Relaxed crystal structures

PdGe64 (R-3m), relaxed in r2SCAN:
{"group": "R-3m", "cell": {"a": 16.12, "c": 19.716}, "sites": [["Pd", "3a", 0, 0, 0], ["Ge", "6c", 0, 0, 0.1843], ["Ge", "6c", 0, 0, 0.31], ["Ge", "18h", 0.0829, 0.9171, 0.3533], ["Ge", "18h", 0.0829, 0.9171, 0.4783], ["Ge", "18h", 0.0844, 0.9156, 0.8542], ["Ge", "18h", 0.088, 0.912, 0.9786], ["Ge", "18h", 0.1645, 0.8355, 0.6429], ["Ge", "18h", 0.1665, 0.8335, 0.5184], ["Ge", "36i", 0.0004, 0.25, 0.3131], ["Ge", "36i", 0.0005, 0.2506, 0.8116]]}
